Relaxed structures: Pm-3m LaCd(100) on C2/m NbAs2(20-1)

8 cells of LaCd(100) on 5 of NbAs2(20-1), with [012] along [132]; the film is strained by −1.8% and −2.5% in the plane and +3.9% along its normal. The learned potential PET-MAD placed the film on the substrate, for up to three pairs of terminations. DFT then relaxed up to 6 Å on each side of the interface, with the rest of the substrate held and the rest of the film rigid, and the same atoms of each slab alone.

The interface (60 As, 24 Cd, 24 La and 30 Nb atoms), relaxed in r2SCAN+rVV10:
138
Lattice="-5.1067 -6.8586 0 11.9157 -6.8586 0 0 0 38.4" pbc="T T F"
As -3.401 -7.531 7.101
As 0.003 -7.531 7.101
As 3.407 -7.531 7.101
As 6.812 -7.531 7.101
As 10.216 -7.531 7.101
As 3.409 -11.342 7.298
As 6.813 -11.342 7.298
As -1.698 -4.484 7.298
As 1.706 -4.484 7.298
As 5.111 -4.484 7.298
Nb 1.702 -9.426 7.896
Nb 5.107 -9.426 7.896
Nb 8.511 -9.426 7.896
Nb 0 -2.567 7.896
Nb 3.405 -2.567 7.896
Nb 6.81 -13.441 8.985
Nb -1.701 -6.583 8.985
Nb 1.703 -6.582 8.985
Nb 5.108 -6.582 8.985
Nb 8.512 -6.582 8.985
As 5.107 -11.474 9.558
As -3.405 -4.616 9.558
As 0 -4.616 9.558
As 3.404 -4.616 9.558
As 6.809 -4.616 9.558
As 0.002 -8.582 9.807
As 3.407 -8.582 9.807
As 6.811 -8.582 9.807
As 10.216 -8.582 9.807
As 1.704 -1.724 9.807
As -1.702 -6.867 11.689
As 1.702 -6.867 11.689
As 5.107 -6.867 11.689
As 8.511 -6.867 11.689
As 0 -0.009 11.689
As 5.107 -10.802 11.911
As 8.511 -10.802 11.911
As 0 -3.943 11.911
As 3.404 -3.943 11.911
As 6.809 -3.943 11.911
Nb 0 -8.842 12.511
Nb 3.405 -8.842 12.511
Nb 6.809 -8.842 12.511
Nb 10.213 -8.842 12.511
Nb 1.702 -1.983 12.511
Nb -3.404 -6.012 13.611
Nb 0 -6.012 13.611
Nb 3.404 -6.012 13.611
Nb 6.809 -6.012 13.611
Nb 10.213 -6.012 13.611
As 3.404 -10.911 14.21
As 6.809 -10.911 14.21
As -1.702 -4.052 14.21
As 1.702 -4.052 14.21
As 5.107 -4.052 14.21
As 8.505 -7.973 14.435
As -1.702 -7.971 14.452
As 1.696 -7.963 14.455
As 5.098 -7.958 14.459
As 0.004 -1.108 14.459
As 10.23 -6.406 16.234
As -3.406 -6.374 16.274
As 6.785 -6.384 16.28
As -0.001 -6.324 16.315
As 3.407 -6.332 16.343
As 3.4 -10.177 16.531
As 6.778 -10.157 16.508
As -1.687 -3.338 16.534
As 1.699 -3.362 16.572
As 5.1 -3.363 16.566
Nb -1.726 -8.282 17.219
Nb 1.693 -8.265 17.22
Nb 8.515 -8.305 17.177
Nb 5.102 -8.281 17.268
Nb 0.019 -1.447 17.276
Nb 6.766 -12.267 18.006
Nb 8.557 -5.468 18.01
Nb 5.143 -5.457 18.226
Nb -1.709 -5.379 18.162
Nb 1.684 -5.402 18.238
As 1.849 -10.563 18.934
As 8.372 -10.459 18.942
As 6.907 -7.35 19.076
As -0.054 -7.326 19.06
As -3.461 -7.03 19.149
As 3.55 -3.532 19.069
As 5.072 -10.58 19.24
As 3.306 -7.309 19.196
As 10.257 -7.116 19.212
As -0.051 -3.695 19.261
La 1.796 -2.27 21.006
La 9.825 -9.311 21.105
La 6.986 -12.042 21.207
La 0.983 -9.136 21.187
La 5.185 -8.403 21.23
La 8.13 -5.586 21.168
La 3.197 -5.274 21.42
La -0.607 -5.873 21.506
Cd -1.235 -8.874 23.544
Cd 7.52 -8.896 23.487
Cd 10.724 -7.237 23.511
Cd 5.711 -5.331 23.45
Cd 3.777 -10.356 23.55
Cd 2.238 -7.327 23.641
Cd 0.418 -3.576 23.635
Cd -2.843 -5.115 23.696
La 6.35 -11.362 25.385
La 8.213 -6.267 25.381
La 1.399 -0.988 25.423
La 1.326 -9.749 25.535
La 4.861 -7.888 25.462
La -0.277 -6.295 25.457
La 3.048 -4.53 25.451
La -2.01 -2.761 25.63
Cd 3.931 -10.516 27.484
Cd -1.175 -8.801 27.484
Cd 7.336 -8.801 27.484
Cd 2.229 -7.087 27.484
Cd 10.74 -7.087 27.484
Cd -2.878 -5.372 27.484
Cd 5.634 -5.372 27.484
Cd 0.527 -3.657 27.484
La 6.48 -11.384 29.508
La 1.374 -9.67 29.508
La 4.778 -7.955 29.508
La -0.329 -6.24 29.508
La 8.183 -6.24 29.508
La 3.076 -4.526 29.508
La -2.031 -2.811 29.508
La 1.374 -1.096 29.508
Cd 3.929 -10.525 31.414
Cd -1.178 -8.811 31.414
Cd 7.334 -8.811 31.414
Cd 2.227 -7.096 31.414
Cd 10.738 -7.096 31.414
Cd -2.88 -5.381 31.414
Cd 5.631 -5.381 31.414
Cd 0.525 -3.667 31.414

The strained slab of Pm-3m LaCd(100) alone (24 Cd and 24 La atoms), relaxed in r2SCAN+rVV10:
48
Lattice="-5.1067 -6.8586 0 11.9157 -6.8586 0 0 0 23.04" pbc="T T F"
La 6.494 -11.404 6.645
La 1.387 -9.69 6.645
La 4.791 -7.975 6.645
La -0.315 -6.26 6.645
La 8.196 -6.26 6.645
La 3.089 -4.546 6.645
La -2.018 -2.831 6.645
La 1.387 -1.116 6.645
Cd 3.94 -10.547 8.483
Cd -1.166 -8.832 8.483
Cd 7.345 -8.832 8.483
Cd 2.238 -7.117 8.483
Cd 10.749 -7.117 8.483
Cd -2.869 -5.403 8.483
Cd 5.643 -5.403 8.483
Cd 0.536 -3.688 8.483
La 6.494 -11.404 10.513
La 1.387 -9.69 10.513
La 4.792 -7.975 10.513
La -0.315 -6.26 10.513
La 8.196 -6.26 10.513
La 3.089 -4.546 10.513
La -2.017 -2.831 10.513
La 1.387 -1.116 10.513
Cd 3.94 -10.545 12.522
Cd -1.166 -8.831 12.522
Cd 7.345 -8.831 12.522
Cd 2.238 -7.116 12.522
Cd 10.749 -7.116 12.522
Cd -2.868 -5.401 12.522
Cd 5.643 -5.401 12.522
Cd 0.536 -3.687 12.522
La 6.49 -11.414 14.545
La 1.383 -9.699 14.545
La 4.787 -7.984 14.545
La -0.319 -6.27 14.545
La 8.192 -6.27 14.545
La 3.085 -4.555 14.545
La -2.022 -2.841 14.545
La 1.383 -1.126 14.545
Cd 3.938 -10.555 16.451
Cd -1.168 -8.84 16.451
Cd 7.343 -8.84 16.451
Cd 2.236 -7.126 16.451
Cd 10.747 -7.125 16.451
Cd -2.871 -5.411 16.451
Cd 5.641 -5.411 16.451
Cd 0.534 -3.696 16.451

The interface (60 As, 24 Cd, 24 La and 30 Nb atoms), relaxed in r2SCAN+rVV10:
138
Lattice="-5.1067 -6.8586 0 11.9157 -6.8586 0 0 0 38.4" pbc="T T F"
As -3.401 -7.531 7.588
As 0.003 -7.531 7.588
As 3.407 -7.531 7.588
As 6.812 -7.531 7.588
As 10.216 -7.531 7.588
As 3.409 -11.342 7.784
As 6.813 -11.342 7.784
As -1.698 -4.484 7.784
As 1.706 -4.484 7.784
As 5.111 -4.484 7.784
Nb 1.702 -9.426 8.383
Nb 5.107 -9.426 8.383
Nb 8.511 -9.426 8.383
Nb 0 -2.567 8.383
Nb 3.405 -2.567 8.383
Nb 6.81 -13.441 9.472
Nb -1.701 -6.583 9.472
Nb 1.703 -6.582 9.472
Nb 5.108 -6.582 9.472
Nb 8.512 -6.582 9.472
As 5.107 -11.474 10.045
As -3.405 -4.616 10.045
As 0 -4.616 10.045
As 3.404 -4.616 10.045
As 6.809 -4.616 10.045
As 0.002 -8.582 10.294
As 3.407 -8.582 10.294
As 6.811 -8.582 10.294
As 10.216 -8.582 10.294
As 1.704 -1.724 10.294
As -1.702 -6.867 12.176
As 1.702 -6.867 12.176
As 5.107 -6.867 12.176
As 8.511 -6.867 12.176
As 0 -0.009 12.176
As 5.107 -10.802 12.398
As 8.511 -10.802 12.398
As 0 -3.943 12.398
As 3.404 -3.943 12.398
As 6.809 -3.943 12.398
Nb 0 -8.842 12.998
Nb 3.405 -8.842 12.998
Nb 6.809 -8.842 12.998
Nb 10.213 -8.842 12.998
Nb 1.702 -1.983 12.998
Nb -3.404 -6.012 14.098
Nb 0 -6.012 14.098
Nb 3.404 -6.012 14.098
Nb 6.809 -6.012 14.098
Nb 10.213 -6.012 14.098
As 3.404 -10.911 14.697
As 6.809 -10.911 14.697
As -1.702 -4.052 14.697
As 1.702 -4.052 14.697
As 5.107 -4.052 14.697
As -1.703 -7.98 14.923
As 1.7 -7.978 14.926
As 8.508 -7.974 14.908
As -0.004 -1.113 14.913
As 5.105 -7.961 14.962
As -3.382 -6.314 16.765
As -0.007 -6.329 16.796
As 3.396 -6.325 16.829
As 6.777 -6.303 16.82
As 10.224 -6.236 16.809
As 6.802 -10.184 17.046
As 1.68 -3.367 17.037
As 5.09 -3.357 17.041
As -1.696 -3.324 17.001
As 3.394 -10.218 17.079
Nb 8.516 -8.208 17.604
Nb 0.009 -1.371 17.616
Nb -1.717 -8.3 17.657
Nb 1.695 -8.258 17.662
Nb 5.105 -8.286 17.784
Nb -1.701 -5.446 18.633
Nb 6.858 -12.274 18.685
Nb 1.649 -5.425 18.734
Nb 5.074 -5.426 18.687
Nb 8.52 -5.418 18.754
As 8.583 -10.336 19.191
As -0.024 -3.483 19.325
As 1.721 -10.389 19.357
As -3.429 -7.346 19.537
As 10.237 -7.281 19.546
As 3.311 -3.56 19.508
As -0.044 -7.414 19.559
As 6.878 -7.369 19.619
As 3.351 -7.276 19.665
As 5.237 -10.509 19.783
Cd -1.671 -2.45 21.345
Cd 6.085 -5.357 21.404
Cd -0.122 -5.251 21.392
Cd -0.396 -9.502 21.577
Cd 3.452 -11.059 21.706
Cd 7.621 -10.428 21.675
Cd -2.798 -6.095 21.763
Cd 2.107 -8.464 21.856
La 1.481 -2.508 21.938
La 5.183 -8.387 21.976
La 5.92 -12.958 22.199
La 3.071 -5.389 22.245
La 8.201 -7.311 22.961
La -0.311 -7.21 23.825
La -2.101 -4.047 24.009
La 6.541 -3.766 24.069
Cd -3.441 -7.028 24.57
Cd 6.83 -9.85 24.726
Cd 2.748 -7.751 24.812
Cd 4.387 -11.544 24.858
Cd 5.519 -6.696 24.945
Cd 3.469 -3.05 24.861
Cd 10.858 -7.976 25.042
Cd 0.965 -4.524 24.954
La 6.55 -12.396 27.076
La 4.848 -8.966 27.076
La -0.259 -7.252 27.076
La 8.253 -7.252 27.076
La 3.146 -5.537 27.076
La -1.961 -3.822 27.076
La 6.55 -3.822 27.076
La 1.444 -2.107 27.076
Cd 4 -11.54 29.166
Cd 7.405 -9.825 29.166
Cd 2.298 -8.11 29.166
Cd 10.809 -8.11 29.166
Cd -2.809 -6.396 29.166
Cd 5.702 -6.396 29.166
Cd 0.596 -4.681 29.166
Cd 4 -2.966 29.166
La 6.551 -12.401 31.012
La 4.849 -8.971 31.012
La -0.258 -7.257 31.012
La 8.254 -7.257 31.012
La 3.147 -5.542 31.012
La -1.96 -3.827 31.012
La 6.551 -3.827 31.012
La 1.445 -2.113 31.012

The strained slab of Pm-3m LaCd(100) alone (24 Cd and 24 La atoms), relaxed in r2SCAN+rVV10:
48
Lattice="-5.1067 -6.8586 0 11.9157 -6.8586 0 0 0 23.04" pbc="T T F"
Cd 3.941 -11.534 6.494
Cd 7.346 -9.819 6.494
Cd 2.239 -8.105 6.494
Cd 10.75 -8.105 6.494
Cd -2.868 -6.39 6.494
Cd 5.644 -6.39 6.494
Cd 0.537 -4.676 6.494
Cd 3.941 -2.961 6.494
La 6.495 -12.392 8.484
La 4.792 -8.963 8.484
La -0.314 -7.248 8.484
La 8.197 -7.248 8.484
La 3.09 -5.533 8.484
La -2.017 -3.819 8.484
La 6.495 -3.819 8.484
La 1.388 -2.104 8.484
Cd 3.941 -11.533 10.537
Cd 7.346 -9.819 10.537
Cd 2.239 -8.104 10.537
Cd 10.75 -8.104 10.537
Cd -2.868 -6.389 10.537
Cd 5.643 -6.389 10.537
Cd 0.537 -4.675 10.537
Cd 3.941 -2.96 10.537
La 6.494 -12.391 12.519
La 4.792 -8.962 12.519
La -0.315 -7.247 12.519
La 8.196 -7.247 12.519
La 3.089 -5.532 12.519
La -2.017 -3.818 12.519
La 6.494 -3.818 12.519
La 1.387 -2.103 12.519
Cd 3.944 -11.535 14.61
Cd 7.348 -9.82 14.61
Cd 2.241 -8.105 14.61
Cd 10.753 -8.105 14.61
Cd -2.865 -6.391 14.61
Cd 5.646 -6.391 14.61
Cd 0.539 -4.676 14.61
Cd 3.944 -2.962 14.61
La 6.495 -12.396 16.456
La 4.793 -8.967 16.456
La -0.314 -7.252 16.456
La 8.197 -7.252 16.456
La 3.091 -5.537 16.456
La -2.016 -3.823 16.456
La 6.495 -3.823 16.456
La 1.388 -2.108 16.456
